Relaxed structures: Pm-3m TmMg(100) on C2/m NbSb2(20-1)

4 cells of TmMg(100) on 2 of NbSb2(20-1), with [010] along [010]; the film is strained by −2.1% and −2.2% in the plane and +3.0% along its normal. The learned potential PET-MAD placed the film on the substrate, for up to three pairs of terminations. DFT then relaxed up to 6 Å on each side of the interface, with the rest of the substrate held and the rest of the film rigid, and the same atoms of each slab alone.

The interface (16 Mg, 12 Nb, 24 Sb and 16 Tm atoms), relaxed in r2SCAN+rVV10:
68
Lattice="3.6578 0 0 0 14.6091 0 0 0 43.2" pbc="T T F"
Sb 3.653 6.521 6.934
Sb 1.824 13.825 6.934
Sb 3.653 2.414 7.185
Sb 1.825 9.719 7.185
Nb 1.821 4.524 8.005
Nb 3.651 11.829 8.005
Nb 3.653 0.125 9.102
Nb 1.824 7.429 9.102
Sb 1.823 2.211 9.649
Sb 3.652 9.515 9.649
Sb 3.654 5.359 10.034
Sb 1.825 12.664 10.034
Sb 1.829 7.257 12.01
Sb 0 14.561 12.01
Sb 1.829 3.098 12.33
Sb 0 10.402 12.33
Nb 0 5.181 12.965
Nb 1.829 12.485 12.965
Nb 1.829 0.809 14.118
Nb 0 8.114 14.118
Sb 0 2.892 14.753
Sb 1.829 10.197 14.753
Sb 1.829 6.038 15.073
Sb 0 13.342 15.073
Sb 1.844 0.566 17.023
Sb 3.636 7.885 17.031
Sb 0.028 3.794 17.454
Sb 1.784 11.099 17.471
Nb 1.821 5.86 18.082
Nb 3.648 13.176 18.113
Nb 0.058 1.48 19.049
Nb 1.771 8.781 19.087
Sb 3.532 10.815 20.023
Sb 1.962 3.462 20.067
Sb 3.551 6.843 20.119
Sb 1.934 14.231 20.22
Tm 0.624 1.845 22.153
Tm 1.491 5.543 22.185
Tm 0.697 9.034 22.179
Tm 0.326 12.796 22.235
Mg 2.468 10.917 24.249
Mg 2.45 0.053 24.264
Mg 2.637 3.604 24.297
Mg 2.663 7.381 24.34
Tm 0.724 1.82 26.229
Tm 0.747 5.483 26.166
Tm 0.692 12.792 26.154
Tm 0.741 9.163 26.252
Mg 2.556 0.015 28.087
Mg 2.556 3.667 28.087
Mg 2.556 7.319 28.087
Mg 2.556 10.972 28.087
Tm 0.727 1.841 30.011
Tm 0.727 5.493 30.011
Tm 0.727 9.146 30.011
Tm 0.727 12.798 30.011
Mg 2.558 0.014 31.986
Mg 2.558 3.667 31.986
Mg 2.558 7.319 31.986
Mg 2.558 10.971 31.986
Tm 0.726 1.842 33.992
Tm 0.726 5.494 33.992
Tm 0.726 9.146 33.992
Tm 0.726 12.798 33.992
Mg 2.556 0.016 36.046
Mg 2.556 3.668 36.046
Mg 2.556 7.32 36.046
Mg 2.556 10.973 36.046

The strained slab of Pm-3m TmMg(100) alone (16 Mg and 16 Tm atoms), relaxed in r2SCAN+rVV10:
32
Lattice="3.6578 0 0 0 14.6091 0 0 0 28" pbc="T T F"
Tm 0.715 1.866 7.312
Tm 0.715 5.518 7.312
Tm 0.715 9.171 7.312
Tm 0.715 12.823 7.312
Mg 2.544 0.04 9.16
Mg 2.544 3.692 9.16
Mg 2.544 7.344 9.16
Mg 2.544 10.996 9.16
Tm 0.715 1.866 11.068
Tm 0.715 5.518 11.068
Tm 0.715 9.17 11.068
Tm 0.715 12.823 11.068
Mg 2.544 0.039 12.984
Mg 2.544 3.692 12.984
Mg 2.544 7.344 12.984
Mg 2.544 10.996 12.984
Tm 0.715 1.865 14.908
Tm 0.715 5.518 14.908
Tm 0.715 9.17 14.908
Tm 0.715 12.822 14.908
Mg 2.546 0.039 16.884
Mg 2.546 3.691 16.884
Mg 2.546 7.344 16.884
Mg 2.546 10.996 16.884
Tm 0.714 1.866 18.889
Tm 0.714 5.518 18.889
Tm 0.714 9.171 18.889
Tm 0.714 12.823 18.889
Mg 2.544 0.04 20.944
Mg 2.544 3.693 20.944
Mg 2.544 7.345 20.944
Mg 2.544 10.997 20.944

The interface (16 Mg, 12 Nb, 24 Sb and 16 Tm atoms), relaxed in r2SCAN+rVV10:
68
Lattice="3.6578 0 0 0 14.6091 0 0 0 43.2" pbc="T T F"
Sb 3.653 6.521 7.188
Sb 1.824 13.825 7.188
Sb 3.653 2.414 7.438
Sb 1.825 9.719 7.438
Nb 1.821 4.524 8.258
Nb 3.651 11.829 8.258
Nb 3.653 0.125 9.355
Nb 1.824 7.429 9.355
Sb 1.823 2.211 9.902
Sb 3.652 9.515 9.902
Sb 3.654 5.359 10.287
Sb 1.825 12.664 10.287
Sb 1.829 7.257 12.263
Sb 0 14.561 12.263
Sb 1.829 3.098 12.584
Sb 0 10.402 12.584
Nb 0 5.181 13.218
Nb 1.829 12.485 13.218
Nb 1.829 0.809 14.371
Nb 0 8.114 14.371
Sb 0 2.892 15.006
Sb 1.829 10.197 15.006
Sb 1.829 6.038 15.326
Sb 0 13.342 15.326
Sb 1.828 0.607 17.341
Sb 3.657 7.88 17.259
Sb 3.657 3.77 17.694
Sb 1.828 11.117 17.683
Nb 1.828 5.86 18.343
Nb 3.657 13.168 18.36
Nb 1.827 8.78 19.247
Nb 3.657 1.472 19.438
Sb 1.829 3.546 20.16
Sb 3.656 10.711 20.257
Sb 3.656 6.931 20.47
Sb 1.829 14.085 20.461
Mg 1.819 1.712 22.195
Mg 1.824 8.784 22.204
Mg 1.823 11.867 22.231
Mg 1.822 5.367 22.277
Tm 3.648 14.158 23.724
Tm 3.649 3.371 24.211
Tm 3.652 7.012 24.302
Tm 3.651 10.515 24.421
Mg 1.821 1.341 25.908
Mg 1.821 12.556 25.993
Mg 1.821 5.145 26.133
Mg 1.822 8.726 26.242
Tm 3.65 3.291 27.976
Tm 3.65 6.943 27.976
Tm 3.65 10.595 27.976
Tm 3.65 14.248 27.976
Mg 1.821 1.465 29.9
Mg 1.821 5.117 29.9
Mg 1.821 8.769 29.9
Mg 1.821 12.422 29.9
Tm 3.645 3.293 31.892
Tm 3.645 6.945 31.892
Tm 3.645 10.597 31.892
Tm 3.645 14.249 31.892
Mg 1.821 1.468 33.884
Mg 1.821 5.12 33.884
Mg 1.821 8.773 33.884
Mg 1.821 12.425 33.884
Tm 3.648 3.294 35.825
Tm 3.648 6.946 35.825
Tm 3.648 10.598 35.825
Tm 3.648 14.25 35.825

The strained slab of Pm-3m TmMg(100) alone (16 Mg and 16 Tm atoms), relaxed in r2SCAN+rVV10:
32
Lattice="3.6578 0 0 0 14.6091 0 0 0 28" pbc="T T F"
Mg 1.819 1.485 7.177
Mg 1.819 5.137 7.178
Mg 1.819 8.789 7.178
Mg 1.819 12.439 7.178
Tm 3.648 3.31 9.217
Tm 3.648 6.963 9.218
Tm 3.648 10.615 9.219
Tm 3.648 14.267 9.217
Mg 1.819 1.484 11.167
Mg 1.819 5.136 11.167
Mg 1.819 8.788 11.168
Mg 1.819 12.442 11.167
Tm 3.648 3.31 13.098
Tm 3.648 6.962 13.098
Tm 3.648 10.615 13.098
Tm 3.648 14.267 13.098
Mg 1.819 1.484 15.022
Mg 1.819 5.136 15.022
Mg 1.819 8.789 15.022
Mg 1.819 12.441 15.022
Tm 3.643 3.312 17.014
Tm 3.643 6.964 17.014
Tm 3.643 10.616 17.014
Tm 3.643 14.269 17.014
Mg 1.819 1.487 19.007
Mg 1.819 5.139 19.007
Mg 1.819 8.792 19.007
Mg 1.819 12.444 19.007
Tm 3.646 3.313 20.948
Tm 3.646 6.965 20.948
Tm 3.646 10.617 20.948
Tm 3.646 14.27 20.948
